Relaxed structures from a DFT study of gaseous HfFCl2; name: dichlorofluorohafnium

They can include metastable forms and fragments. An ion may have rearranged or come apart. Learned potentials proposed many of the starting structures.

The neutral form of HfFCl2 (2 Cl, 1 F and 1 Hf atoms, doublet), relaxed in ωB97X-D3(BJ):
4
pbc="F F F"
Hf -0.021 -0.005 -0.084
F -0.472 -0.091 -1.924
Cl 1.677 1.451 0.585
Cl -1.184 -1.356 1.424

The cation of HfFCl2 (2 Cl, 1 F and 1 Hf atoms, charge +1, singlet), relaxed in ωB97X-D3(BJ):
4
pbc="F F F"
Hf 0.321 -0.361 -0.151
F -0.465 -0.04 -1.79
Cl 1.355 1.494 0.609
Cl -1.211 -1.094 1.333

The anion of HfFCl2 (2 Cl, 1 F and 1 Hf atoms, charge -1, singlet), relaxed in ωB97X-D3(BJ):
4
pbc="F F F"
Hf 0.003 -0.001 0.014
F -0.4 -0.076 -1.864
Cl 1.753 1.553 0.525
Cl -1.356 -1.476 1.326
